Relaxed point defects in CaRb2O2 (Pbcn)

Each is one defect in a periodic cell, named by the atoms that it adds and removes. Nearby atoms may have rearranged, and its site needn't be the most stable one. Unless it was free, the lattice is the bulk crystal's, which may come from another functional.

One O vacancy (Ca16O31Rb32, charge +2), relaxed in r2SCAN:
79
Lattice="0 0 -12.7021 0 12.9134 0 10.8278 6.4567 -6.3511" pbc="T T T"
Ca 10.814 13.042 -17.472
Rb 9.066 16.635 -16.661
Rb 7.104 7.185 -16.392
Rb 9.143 10.405 -16.443
Rb 7.093 13.533 -16.422
O 9.724 14.04 -15.764
O 6.541 4.444 -15.729
O 9.855 7.719 -15.711
O 6.504 10.847 -15.727
Ca 10.519 18.939 -14.537
Ca 5.345 9.551 -14.278
Ca 10.826 12.728 -14.294
Ca 5.415 15.987 -14.301
Rb 9.128 15.47 -13.359
Rb 8.931 9.015 -13.279
Rb 7.109 12.235 -13.234
Rb 7.028 5.712 -13.132
O 1.081 1.225 -12.763
O 4.347 4.396 -12.809
O 1.022 7.685 -12.787
O 4.346 10.924 -12.765
O 6.376 8.403 -12.625
O 9.826 11.593 -12.615
O 6.502 14.978 -12.602
O 9.921 18.321 -12.547
Rb 1.678 3.974 -12.173
Rb 1.676 10.364 -12.174
Rb 3.752 13.621 -12.18
Rb 3.674 7.106 -12.087
Ca 0.015 0.173 -11.128
Ca 5.369 3.34 -11.098
Ca 5.394 9.799 -11.114
Ca 10.769 13.046 -11.117
Rb 9.069 16.723 -10.181
Rb 7.036 13.571 -10.095
Rb 7.096 7.189 -10.016
Rb 9.156 10.408 -10.045
O 0.999 11.62 -9.652
O 1.111 5.268 -9.633
O 4.348 8.505 -9.575
O 6.473 4.449 -9.473
O 9.845 7.702 -9.454
O 6.493 10.86 -9.457
O 4.32 14.923 -9.536
O 9.693 14.067 -9.435
Rb 1.678 2.645 -9.055
Rb 3.736 12.132 -9.104
Rb 1.672 8.916 -9.008
Rb 3.767 5.807 -8.945
Ca 5.425 9.585 -7.922
Ca 5.456 16.043 -7.938
Ca 10.824 19.263 -7.87
Rb 7.202 12.24 -6.973
Rb 9.149 15.502 -7.034
Rb 7.084 5.81 -6.886
Rb 9.136 9.01 -6.907
O 4.371 4.429 -6.42
O 1.045 7.613 -6.437
O 4.363 10.962 -6.429
O 9.802 11.679 -6.275
O 6.483 8.508 -6.245
O 6.505 14.959 -6.234
O 9.731 18.248 -6.225
Rb 4.01 13.624 -5.896
Rb 3.765 7.186 -5.803
Rb 1.763 4.1 -5.723
Rb 1.749 10.232 -5.749
Ca 5.441 9.857 -4.753
Ca 5.463 3.411 -4.735
Ca 0.027 0.058 -4.576
O 1.109 5.312 -3.292
O 4.308 8.542 -3.306
O 4.333 14.941 -3.333
O 1.017 11.663 -3.193
Rb 3.767 5.841 -2.597
Rb 1.655 8.95 -2.612
Rb 3.724 12.208 -2.633
Rb 1.738 2.65 -2.495
Ca 0.006 6.326 -1.591

One O vacancy (Ca16O31Rb32, charge +1, atomic moments summing to 0.3 μB), loosely relaxed in r2SCAN:
79
Lattice="0 0 -12.7021 0 12.9134 0 10.8278 6.4567 -6.3511" pbc="T T T"
Ca 10.827 13.042 -17.47
Rb 9.101 16.725 -16.544
Rb 7.108 7.157 -16.397
Rb 9.154 10.382 -16.444
Rb 7.096 13.553 -16.434
O 6.498 4.449 -15.756
O 9.734 14.059 -15.78
O 9.817 7.682 -15.744
O 6.508 10.856 -15.744
Ca 10.755 19.15 -14.375
Ca 5.362 9.56 -14.279
Ca 10.826 12.755 -14.294
Ca 5.426 16.004 -14.284
Rb 8.978 9.034 -13.287
Rb 7.099 12.254 -13.253
Rb 9.151 15.494 -13.33
Rb 7.058 5.737 -13.187
O 1.074 1.198 -12.774
O 4.336 4.407 -12.797
O 1.037 7.677 -12.791
O 4.346 10.924 -12.771
O 6.397 8.436 -12.619
O 9.784 11.66 -12.618
O 6.515 14.979 -12.595
O 9.814 18.247 -12.599
Rb 1.671 3.945 -12.202
Rb 1.677 10.37 -12.168
Rb 3.75 13.626 -12.18
Rb 3.692 7.115 -12.101
Ca 0 0.139 -11.118
Ca 5.387 3.353 -11.104
Ca 5.394 9.81 -11.11
Ca 10.788 13.047 -11.115
Ca 10.794 6.516 -11.007
Rb 9.166 10.368 -10.065
Rb 7.052 13.569 -10.101
Rb 9.069 16.735 -10.144
Rb 7.074 7.167 -10.043
O 1.098 5.268 -9.627
O 4.339 8.51 -9.585
O 0.984 11.641 -9.612
O 4.346 14.922 -9.573
O 6.455 4.448 -9.451
O 6.5 10.864 -9.453
O 9.779 7.641 -9.434
O 9.708 14.066 -9.428
Rb 1.699 2.62 -9.08
Rb 1.664 8.94 -9.003
Rb 3.719 12.168 -9.041
Rb 3.754 5.814 -8.947
Ca 5.433 9.572 -7.928
Ca 5.434 16.029 -7.93
Ca 10.813 19.23 -7.891
Rb 7.181 12.241 -6.967
Rb 9.161 15.492 -6.97
Rb 7.086 5.797 -6.9
Rb 9.141 8.99 -6.903
O 4.385 4.452 -6.42
O 1.046 7.635 -6.437
O 4.386 10.924 -6.427
O 6.488 8.49 -6.251
O 9.797 11.682 -6.27
O 6.506 14.958 -6.247
O 9.731 18.206 -6.23
Rb 1.75 4.083 -5.781
Rb 3.747 7.186 -5.795
Rb 1.74 10.289 -5.771
Rb 3.963 13.591 -5.827
Ca 5.449 9.833 -4.752
Ca 5.448 3.387 -4.743
O 1.096 5.287 -3.282
O 4.318 8.531 -3.288
O 4.38 14.919 -3.277
O 0.99 11.657 -3.232
Rb 1.73 2.581 -2.587
Rb 3.76 5.822 -2.602
Rb 1.651 8.958 -2.631
Rb 3.691 12.202 -2.63
Ca 0.008 6.321 -1.591

One Rb vacancy (Ca16O32Rb31, charge -1), relaxed in r2SCAN:
79
Lattice="0 0 -12.7021 0 12.9134 0 10.8278 6.4567 -6.3511" pbc="T T T"
Rb 9.144 10.341 -16.491
Rb 7.115 7.127 -16.433
Rb 7.063 13.584 -16.354
Rb 9.16 16.812 -16.427
O 9.79 7.646 -15.8
O 9.798 14.111 -15.837
O 6.509 4.403 -15.749
O 6.517 10.873 -15.735
Rb 3.46 12.71 -14.455
Ca 5.408 9.531 -14.287
Ca 10.824 12.783 -14.316
Ca 5.408 16.001 -14.248
Rb 7.146 5.735 -13.257
Rb 9.152 9.035 -13.317
Rb 9.188 15.448 -13.294
Rb 6.997 12.212 -13.154
O 0.993 1.186 -12.878
O 4.426 4.491 -12.756
O 1.076 7.65 -12.813
O 4.275 10.667 -12.71
O 6.526 8.447 -12.635
O 9.731 11.754 -12.63
O 6.568 14.96 -12.613
O 9.831 18.136 -12.633
Rb 3.738 7.161 -12.195
Rb 1.804 3.767 -12.134
Rb 1.608 10.347 -12.145
Ca 0.007 0.133 -11.147
Ca 5.393 3.275 -11.106
Ca 0.026 6.556 -11.145
Ca 5.455 9.709 -11.094
Rb 7.071 7.043 -10.12
Rb 9.125 10.354 -10.147
Rb 9.171 16.797 -10.118
Rb 7.133 13.65 -10.047
Rb 3.76 12.39 -9.882
O 1.045 5.21 -9.62
O 4.429 8.378 -9.566
O 1.037 11.697 -9.637
O 9.693 7.639 -9.482
O 6.484 10.922 -9.488
O 9.809 14.133 -9.46
O 4.304 15.049 -9.515
O 6.535 4.345 -9.436
Rb 1.664 2.519 -8.959
Rb 3.737 5.681 -9.029
Rb 1.775 9.049 -8.932
Ca 10.72 19.226 -7.955
Ca 5.418 9.613 -7.946
Ca 0.046 12.785 -7.942
Ca 5.443 16.02 -7.886
Rb 9.159 9.057 -6.971
Rb 7.076 5.843 -6.924
Rb 7.05 12.228 -6.894
Rb 9.126 15.433 -6.898
O 1.088 7.643 -6.468
O 1.029 1.259 -6.408
O 4.43 4.509 -6.401
O 4.321 10.821 -6.427
O 9.748 11.731 -6.302
O 6.525 8.58 -6.244
O 6.478 14.901 -6.214
O 9.712 18.149 -6.247
Rb 3.778 7.211 -5.871
Rb 1.75 3.947 -5.834
Rb 1.701 10.367 -5.751
Rb 3.71 13.465 -5.755
Ca -0.001 0.13 -4.769
Ca 0.019 6.59 -4.788
Ca 5.437 3.359 -4.734
Ca 5.402 9.848 -4.72
O 1.049 5.233 -3.294
O 4.404 8.403 -3.268
O 4.305 15.025 -3.252
O 1.074 11.752 -3.221
Rb 1.612 2.542 -2.705
Rb 3.744 5.711 -2.678
Rb 1.773 9.057 -2.593
Ca 0.019 6.325 -1.609

One Ca vacancy (Ca15O32Rb32, charge -2), relaxed in r2SCAN:
79
Lattice="0 0 -12.7021 0 12.9134 0 10.8278 6.4567 -6.3511" pbc="T T T"
Rb 9.322 17.662 -16.713
Rb 6.926 7.15 -16.518
Rb 7.06 13.679 -16.381
Rb 8.991 10.248 -16.314
O 6.606 4.393 -15.869
O 9.723 13.896 -15.862
O 6.353 11.003 -15.75
O 9.371 7.59 -15.442
Ca 10.761 12.692 -14.287
Ca 5.478 16.081 -14.337
Ca 5.348 9.624 -14.248
Ca 10.741 19.237 -14.229
Rb 9.147 15.638 -13.56
Rb 7.186 5.972 -13.459
Rb 7.098 12.219 -13.184
O 1.459 1.135 -13.146
Rb 9.141 8.978 -13.01
O 4.473 4.544 -12.833
O 1.1 7.447 -12.719
O 4.226 10.853 -12.715
O 6.498 14.935 -12.674
O 6.432 8.599 -12.574
O 9.72 11.712 -12.543
O 9.667 18.23 -12.491
Rb 1.832 3.791 -12.27
Rb 3.765 7.221 -12.203
Rb 3.898 13.604 -12.061
Rb 1.508 11.194 -11.873
Ca 5.483 3.411 -11.171
Ca 0 6.329 -11.116
Ca 10.826 13.071 -11.115
Ca 5.336 9.828 -11.047
Rb 7.139 7.049 -10.227
Rb 7.113 13.675 -9.998
Rb 9.116 10.414 -9.86
Rb 9.214 16.823 -9.873
O 4.256 15.082 -9.696
O 0.995 5.029 -9.539
O 4.478 8.35 -9.53
O 6.48 4.393 -9.442
O 9.749 7.698 -9.442
O 6.386 10.988 -9.425
O 9.778 14.05 -9.358
Rb 1.457 2.245 -9.261
Rb 1.668 8.776 -9.224
Rb 3.69 5.653 -9.066
O 1.117 11.405 -9.102
Rb 3.695 12.297 -8.828
Ca 5.358 16.008 -7.973
Ca 5.468 9.55 -7.909
Rb 7.131 5.842 -7.055
Rb 7.137 12.109 -6.816
O 9.71 17.86 -6.783
Rb 9.155 15.233 -6.658
Rb 9.368 8.698 -6.619
O 4.441 4.533 -6.455
O 1.046 7.594 -6.521
O 1.081 1.243 -6.444
O 4.35 10.853 -6.439
O 6.347 14.806 -6.354
O 9.83 11.484 -6.339
O 6.567 8.625 -6.183
Rb 1.71 3.958 -6.021
Rb 1.614 10.367 -6.013
Rb 3.713 7.221 -5.885
Rb 3.689 13.507 -5.656
Ca 0.002 0.171 -4.767
Ca 5.492 3.371 -4.834
Ca 5.344 9.869 -4.709
O 1.163 11.773 -3.392
O 1.105 5.257 -3.335
O 4.392 15.059 -3.309
O 4.325 8.48 -3.209
Rb 1.683 2.522 -2.873
Rb 3.729 5.763 -2.697
Rb 3.643 12.43 -2.423
Rb 1.678 9.178 -2.328
Ca 0.086 12.78 -1.654
Ca 0.064 6.236 -1.589

One Ca vacancy (Ca15O32Rb32, charge -1, atomic moments summing to 0.8 μB), relaxed in r2SCAN:
79
Lattice="0 0 -12.7021 0 12.9134 0 10.8278 6.4567 -6.3511" pbc="T T T"
Rb 9.293 17.546 -16.68
Rb 6.895 7.154 -16.499
Rb 7.064 13.678 -16.386
Rb 8.993 10.298 -16.349
O 6.603 4.411 -15.872
O 9.727 13.919 -15.858
O 6.362 10.989 -15.754
O 9.401 7.575 -15.456
Ca 5.339 9.628 -14.25
Ca 10.762 12.693 -14.288
Ca 5.487 16.084 -14.337
Ca 10.77 19.229 -14.209
Rb 9.147 15.603 -13.537
Rb 7.161 5.941 -13.416
Rb 7.105 12.225 -13.196
O 1.428 1.121 -13.132
Rb 9.137 9.01 -13.044
O 4.466 4.531 -12.83
O 1.097 7.469 -12.725
O 4.231 10.873 -12.712
O 6.501 14.94 -12.667
O 6.442 8.592 -12.593
O 9.723 11.702 -12.546
O 9.685 18.226 -12.512
Rb 1.833 3.836 -12.236
Rb 3.761 7.222 -12.199
Rb 3.922 13.614 -12.087
Rb 1.537 11.082 -11.912
Ca 5.49 3.414 -11.163
Ca -0.001 6.358 -11.117
Ca 5.35 9.826 -11.057
Ca 10.826 13.064 -11.116
Rb 7.128 7.073 -10.199
Rb 7.124 13.665 -10.009
Rb 9.11 10.418 -9.879
Rb 9.204 16.799 -9.937
O 4.266 15.067 -9.702
O 0.995 5.039 -9.55
O 4.465 8.366 -9.54
O 6.491 4.403 -9.436
O 9.759 7.696 -9.432
O 6.385 10.982 -9.424
O 9.786 14.053 -9.36
Rb 1.503 2.282 -9.22
Rb 1.68 8.766 -9.187
O 1.114 11.441 -9.173
Rb 3.692 5.663 -9.057
Rb 3.739 12.301 -8.849
Ca 5.365 16.004 -7.976
Ca 5.46 9.547 -7.909
Rb 7.088 5.845 -7.037
Rb 7.134 12.119 -6.826
Rb 9.328 8.736 -6.662
Rb 9.143 15.224 -6.693
O 9.712 17.897 -6.714
O 4.444 4.526 -6.457
O 1.04 7.598 -6.517
O 1.073 1.244 -6.448
O 4.337 10.861 -6.446
O 9.83 11.494 -6.33
O 6.359 14.822 -6.344
O 6.557 8.609 -6.181
Rb 1.717 3.967 -5.998
Rb 3.703 7.211 -5.874
Rb 1.621 10.344 -5.943
Rb 3.702 13.528 -5.683
Ca 0.001 0.171 -4.766
Ca 5.477 3.368 -4.824
Ca 5.337 9.872 -4.717
O 1.139 11.767 -3.366
O 1.103 5.247 -3.331
O 4.38 15.051 -3.29
O 4.322 8.485 -3.216
Rb 1.686 2.555 -2.835
Rb 3.724 5.766 -2.688
Rb 3.664 12.398 -2.465
Rb 1.68 9.145 -2.35
Ca 0.061 12.773 -1.667
Ca 0.064 6.235 -1.588

One interstitial O atom (Ca16O33Rb32, charge -2), loosely relaxed in r2SCAN:
81
Lattice="0 0 -12.7021 0 12.9134 0 10.8278 6.4567 -6.3511" pbc="T T T"
Ca 10.791 6.606 -17.467
Ca 10.682 13.064 -17.488
Rb 9.094 10.333 -16.555
Rb 7.024 13.608 -16.601
Rb 9.029 16.77 -16.613
Rb 7.087 7.137 -16.485
O 6.448 4.494 -15.895
O 9.71 7.65 -15.776
O 6.457 10.882 -15.805
O 9.635 14.132 -15.782
Ca 5.411 16.065 -14.399
Ca 5.403 9.597 -14.277
Ca 10.694 12.799 -14.292
Ca 10.789 19.217 -14.299
Rb 7.157 5.874 -13.403
Rb 7.037 12.338 -13.411
Rb 9.137 9.05 -13.311
Rb 9.081 15.524 -13.316
O 4.514 4.706 -13.046
O 1.011 7.692 -12.755
O 1.145 1.173 -12.743
O 6.504 8.48 -12.658
O 4.449 10.935 -12.704
O 6.411 14.999 -12.687
O 9.667 11.745 -12.6
O 9.772 18.164 -12.594
Rb 3.712 7.228 -12.183
Rb 1.728 10.454 -12.181
Rb 1.917 3.974 -12.021
Rb 3.815 13.761 -11.591
Ca 5.522 3.708 -11.27
Ca 5.527 9.773 -11.09
Rb 7.212 13.421 -10.294
O 3.786 3.311 -10.105
Rb 7.176 7.145 -10.05
Rb 9.284 10.334 -10.139
Rb 9.212 16.79 -10.136
O 4.288 8.533 -9.655
O 0.82 5.267 -9.617
O 0.902 11.621 -9.639
O 6.659 4.426 -9.457
O 9.865 7.69 -9.462
O 9.833 14.125 -9.475
O 6.737 10.491 -9.352
Rb 1.575 8.894 -9.066
Rb 3.551 5.76 -8.959
Rb 3.613 11.655 -9.038
Rb 1.587 2.582 -8.912
O 5.057 13.76 -8.698
Ca 5.258 15.875 -8.195
Ca 5.446 9.393 -7.913
Ca 10.815 12.788 -7.934
Rb 6.889 12.425 -7.118
Rb 9.137 15.523 -7.058
Rb 9.008 9.087 -7.038
Rb 7.035 5.53 -6.894
O 4.191 4.408 -6.53
O 1.003 7.681 -6.48
O 4.311 10.719 -6.451
O 1.036 1.164 -6.445
O 9.656 11.763 -6.313
O 9.777 18.215 -6.3
O 6.437 8.336 -6.211
O 6.633 15.229 -6.19
Rb 3.795 13.564 -6.064
Rb 3.684 7.128 -5.865
Rb 1.673 10.345 -5.798
Rb 1.663 3.819 -5.73
Ca 5.325 3.429 -4.865
Ca 0.058 0.104 -4.753
Ca 0.004 6.582 -4.786
Ca 5.396 9.778 -4.759
O 1.062 5.274 -3.268
O 4.296 14.993 -3.34
O 4.317 8.516 -3.229
O 1.086 11.68 -3.219
Rb 3.748 5.82 -2.749
Rb 1.665 9 -2.603
Rb 1.713 2.619 -2.485
Rb 3.707 12.39 -2.482
Ca 0.038 12.824 -1.576

One interstitial O atom (Ca16O33Rb32, charge -1, atomic moments summing to 0.8 μB), relaxed in r2SCAN:
81
Lattice="0 0 -12.7021 0 12.9134 0 10.8278 6.4567 -6.3511" pbc="T T T"
Ca 10.792 6.59 -17.453
Ca 10.714 13.046 -17.498
Rb 7.041 13.589 -16.603
Rb 9.056 16.769 -16.554
Rb 7.071 7.165 -16.452
Rb 9.083 10.362 -16.513
O 6.453 4.491 -15.852
O 9.718 7.656 -15.771
O 6.445 10.889 -15.809
O 9.655 14.091 -15.79
Ca 5.416 16.043 -14.373
Ca 5.365 9.588 -14.307
Ca 10.742 12.782 -14.296
Ca 10.765 19.208 -14.279
Rb 7.118 5.844 -13.351
Rb 7.081 12.287 -13.428
Rb 9.115 9.02 -13.269
Rb 9.127 15.508 -13.308
O 4.485 4.591 -12.916
O 1.015 7.681 -12.775
O 1.119 1.175 -12.74
O 6.461 8.477 -12.682
O 4.389 10.93 -12.749
O 6.457 14.961 -12.691
O 9.712 11.72 -12.604
O 9.74 18.172 -12.574
Rb 3.702 7.197 -12.171
Rb 1.685 10.414 -12.194
Rb 1.907 3.884 -11.976
Rb 3.8 13.666 -11.821
Ca 5.55 3.552 -11.219
Ca 5.47 9.785 -11.134
Rb 7.243 13.417 -10.346
Rb 7.153 7.157 -10.077
Rb 9.24 10.348 -10.102
Rb 9.199 16.808 -10.102
O 3.837 3.018 -9.957
O 0.919 5.28 -9.634
O 4.318 8.519 -9.637
O 0.889 11.602 -9.61
O 6.602 4.471 -9.453
O 9.803 14.116 -9.473
O 9.83 7.691 -9.431
O 6.63 10.668 -9.438
Rb 1.6 8.873 -9.067
Rb 3.578 11.72 -9.066
Rb 3.639 5.715 -9.017
O 4.913 14.012 -8.968
Rb 1.496 2.581 -8.857
Ca 5.359 16.013 -8.064
Ca 5.472 9.464 -7.941
Ca 10.809 12.785 -7.941
Rb 6.93 12.446 -7.165
Rb 9.097 9.065 -6.954
Rb 9.141 15.505 -7.007
Rb 7.084 5.666 -6.885
O 4.256 4.455 -6.493
O 1.017 7.681 -6.48
O 4.361 10.829 -6.486
O 1.036 1.156 -6.43
O 9.617 11.783 -6.314
O 9.775 18.193 -6.281
O 6.473 8.409 -6.238
O 6.561 15.161 -6.246
Rb 3.775 13.627 -6.057
Rb 3.704 7.155 -5.873
Rb 1.691 10.366 -5.817
Rb 1.684 3.847 -5.72
Ca 5.359 3.435 -4.827
Ca 0.015 6.587 -4.785
Ca 5.408 9.814 -4.787
Ca 0.024 0.114 -4.738
O 1.066 5.271 -3.266
O 4.309 8.519 -3.288
O 4.305 14.997 -3.335
O 1.069 11.685 -3.229
Rb 3.74 5.822 -2.679
Rb 1.661 8.994 -2.633
Rb 3.709 12.351 -2.575
Rb 1.705 2.606 -2.505
Ca 0.027 12.809 -1.57

One interstitial Rb atom (Ca16O32Rb33, charge +1), relaxed in r2SCAN:
81
Lattice="0 0 -12.7021 0 12.9134 0 10.8278 6.4567 -6.3511" pbc="T T T"
Ca 10.796 6.59 -17.484
Ca 10.826 12.992 -17.493
Rb 9.039 16.682 -17.204
Rb 7.056 13.467 -16.526
Rb 7.094 7.168 -16.27
Rb 9.202 10.38 -16.338
O 9.669 14.01 -15.883
O 6.629 4.365 -15.762
O 9.772 7.67 -15.804
O 6.517 10.802 -15.758
Ca 10.757 12.813 -14.281
Rb 8.826 16.036 -14.251
Ca 10.734 19.165 -14.32
Ca 5.393 9.557 -14.245
Ca 5.486 15.992 -14.247
Rb 7.21 12.26 -13.302
Rb 9.108 8.89 -13.184
Rb 7.024 5.795 -13.02
O 0.995 7.655 -12.852
O 4.368 4.37 -12.783
O 4.363 10.967 -12.786
O 1.195 1.239 -12.658
O 9.849 11.515 -12.672
O 6.69 15.053 -12.56
O 6.391 8.464 -12.542
O 9.722 18.193 -12.51
Rb 1.688 10.369 -12.238
Rb 3.834 13.646 -12.188
Rb 1.729 3.888 -12.057
Rb 3.654 7.097 -12.098
Rb 9.299 15.531 -11.354
Ca 5.441 3.369 -11.07
Ca 5.313 9.844 -11.095
Rb 6.9 13.399 -10.057
Rb 9.13 10.37 -9.997
Rb 6.994 7.422 -9.925
O 0.838 11.554 -9.673
O 1.106 5.334 -9.572
O 4.207 8.545 -9.6
O 4.397 14.896 -9.587
O 9.881 7.69 -9.463
O 6.358 4.552 -9.399
O 6.454 10.764 -9.395
O 9.632 13.645 -9.433
Rb 8.978 17.83 -9.272
Rb 1.67 2.544 -8.995
Rb 1.532 8.932 -9.018
Rb 3.726 5.827 -8.896
Rb 3.515 12.213 -8.945
Ca 5.294 9.558 -7.895
Ca 5.396 16.028 -7.905
Rb 9.154 15.196 -7.26
Rb 7.183 12.138 -6.931
Rb 9.098 8.878 -6.819
Rb 6.916 5.805 -6.712
O 1.175 1.03 -6.562
O 9.755 18.353 -6.507
O 4.344 4.403 -6.353
O 4.372 10.935 -6.371
O 0.838 7.749 -6.341
O 6.376 8.434 -6.269
O 9.845 11.566 -6.268
O 6.583 15.009 -6.267
Rb 1.698 10.432 -5.857
Rb 1.703 3.732 -5.822
Rb 3.822 13.602 -5.82
Rb 3.555 7.116 -5.709
Ca 0.111 0.13 -4.794
Ca 0.035 6.336 -4.778
Ca 5.461 3.329 -4.714
Ca 5.409 9.776 -4.73
O 1.264 5.197 -3.297
O 1.127 11.703 -3.259
O 4.322 8.481 -3.218
O 4.453 14.891 -3.21
Rb 1.655 8.931 -2.717
Rb 3.803 12.174 -2.678
Rb 1.842 2.619 -2.555
Rb 3.866 5.765 -2.596
Ca 0.109 6.129 -1.592
Ca 0.268 12.96 -1.585

One interstitial Ca atom (Ca17O32Rb32, charge +2), loosely relaxed in r2SCAN:
81
Lattice="0 0 -12.7021 0 12.9134 0 10.8278 6.4567 -6.3511" pbc="T T T"
Rb 7.233 13.48 -16.543
Rb 7.161 7.113 -16.397
Rb 9.261 10.284 -16.387
Rb 9.186 16.819 -16.224
O 9.914 13.976 -15.969
O 6.617 10.737 -15.812
O 6.413 4.452 -15.719
O 9.771 7.606 -15.447
Ca 5.483 9.454 -14.303
Ca 5.377 15.961 -14.283
Rb 7.206 12.211 -13.346
Rb 7.183 5.703 -13.195
Rb 9.079 8.968 -13.07
Rb 9.206 15.343 -13.105
O 1.043 7.742 -12.933
O 4.416 10.85 -12.861
O 9.908 11.664 -12.833
O 3.946 4.067 -12.645
O 6.42 8.321 -12.597
O 6.505 14.963 -12.608
Rb 3.876 13.517 -12.403
O 9.765 18.039 -12.395
O 1.157 1.556 -12.287
Rb 3.661 7.042 -12.103
Rb 1.724 10.392 -12.145
Ca 0.08 6.466 -11.347
Ca 2.393 3.262 -11.166
Ca 5.43 9.78 -11.159
Ca 5.501 3.392 -11.132
Ca 0.052 0.201 -10.799
Ca 10.719 6.481 -10.847
Rb 7.112 13.598 -10.108
O 1.245 4.945 -10.015
Rb 7.09 7.198 -9.967
Rb 9.204 10.403 -10.007
Rb 9.09 16.924 -9.851
O 9.748 14.295 -9.801
O 3.989 15.238 -9.794
O 4.309 8.506 -9.675
O 6.488 10.873 -9.484
O 6.386 4.487 -9.412
O 1.086 11.734 -9.35
O 9.785 7.715 -9.18
Rb 1.664 9.012 -9.063
Rb 3.762 12.275 -9.091
Rb 3.735 5.869 -8.872
Rb 1.486 2.483 -8.406
Ca 0.166 6.205 -8.168
Ca 10.702 13.111 -8.178
Ca 5.358 9.558 -7.982
Ca 5.286 16.059 -7.97
Ca 0.02 12.707 -7.637
Rb 7.04 12.244 -6.98
Rb 7.154 5.727 -6.845
Rb 8.981 9.054 -6.806
O 1.203 7.533 -6.683
Rb 9.149 15.573 -6.724
O 9.71 11.85 -6.577
O 4.332 4.371 -6.372
O 4.384 10.899 -6.43
O 6.464 14.966 -6.402
O 6.397 8.39 -6.346
O 1.054 1.137 -6.045
O 9.842 18.306 -6.015
Rb 3.834 13.55 -5.87
Rb 3.789 7.105 -5.766
Rb 1.741 10.291 -5.838
Rb 1.714 4.049 -5.643
Ca 0.046 6.633 -4.984
Ca 5.501 3.311 -4.76
Ca 5.473 9.754 -4.802
O 1.042 5.426 -3.341
O 4.345 8.508 -3.29
O 4.592 14.75 -3.268
Rb 1.94 1.908 -3.224
O 1.156 11.939 -2.914
Rb 3.94 11.994 -2.783
Rb 3.752 5.871 -2.614
Rb 1.736 9.161 -2.637
Ca 0.083 0.089 -1.261
Rb 1.206 4.028 -0.989

O in place of one Rb atom (Ca16O33Rb31, charge -1), loosely relaxed in r2SCAN:
80
Lattice="0 0 -12.7021 0 12.9134 0 10.8278 6.4567 -6.3511" pbc="T T T"
Ca 10.824 13.002 -17.476
Ca 10.713 6.556 -17.44
Rb 7.073 7.027 -16.47
Rb 9.128 16.743 -16.472
Rb 9.084 10.352 -16.417
Rb 7.033 13.596 -16.359
O 9.745 14.068 -15.805
O 6.501 4.294 -15.73
O 9.707 7.636 -15.734
O 6.436 10.922 -15.673
Rb 3.629 12.524 -14.804
Ca 5.314 15.936 -14.255
Ca 5.394 9.495 -14.237
Rb 7.12 5.764 -13.298
Rb 9.319 15.519 -13.337
Rb 9.156 8.969 -13.233
Rb 7.088 12.124 -13.138
O 4.464 4.532 -12.785
O 1.017 7.633 -12.816
O 1.089 1.067 -12.727
O 4.191 10.619 -12.72
O 6.518 8.496 -12.554
O 9.806 11.668 -12.639
O 6.798 15.011 -12.632
O 9.786 18.156 -12.58
O 5.463 14.324 -12.505
Rb 3.706 7.194 -12.185
Rb 1.515 10.31 -12.168
Rb 1.879 3.715 -11.998
Ca 5.359 3.33 -11.107
Ca 10.807 13.008 -11.115
Ca 5.384 9.75 -11.034
Rb 3.436 12.978 -10.991
Rb 7.102 7.06 -10.125
Rb 9.13 10.325 -10.104
Rb 9.169 16.741 -10.111
Rb 6.966 13.603 -9.987
O 1.035 5.227 -9.617
O 0.939 11.66 -9.642
O 4.453 8.346 -9.514
O 4.103 15.306 -9.547
O 6.551 4.321 -9.443
O 9.751 7.631 -9.393
O 6.512 10.891 -9.446
O 9.685 14.03 -9.447
Rb 3.707 5.667 -9.024
Rb 1.837 9.115 -8.906
Rb 1.521 2.564 -8.841
Ca 0.019 6.323 -7.946
Ca 5.4 9.627 -7.904
Ca 10.791 12.74 -7.937
Ca 0.018 12.759 -7.911
Ca 5.38 16.066 -7.905
Ca 10.778 19.189 -7.892
Rb 7.049 5.878 -6.99
Rb 9.045 15.426 -6.953
Rb 9.168 9.012 -6.896
Rb 7.052 12.167 -6.86
O 1.002 1.21 -6.361
O 4.435 4.556 -6.383
O 1.026 7.688 -6.416
O 4.292 10.752 -6.318
O 9.729 11.684 -6.254
O 6.403 14.863 -6.27
O 6.54 8.587 -6.212
O 9.637 18.152 -6.25
Rb 3.708 13.444 -6.017
Rb 3.739 7.241 -5.88
Rb 1.786 3.862 -5.693
Rb 1.686 10.383 -5.706
Ca 5.414 3.34 -4.756
Ca 0.002 0.1 -4.702
Ca 5.415 9.808 -4.664
O 1.033 5.225 -3.259
O 4.213 15.064 -3.306
O 4.432 8.342 -3.221
O 1.045 11.659 -3.177
Rb 3.728 5.674 -2.687
Rb 1.771 8.96 -2.593
Rb 1.601 2.531 -2.54
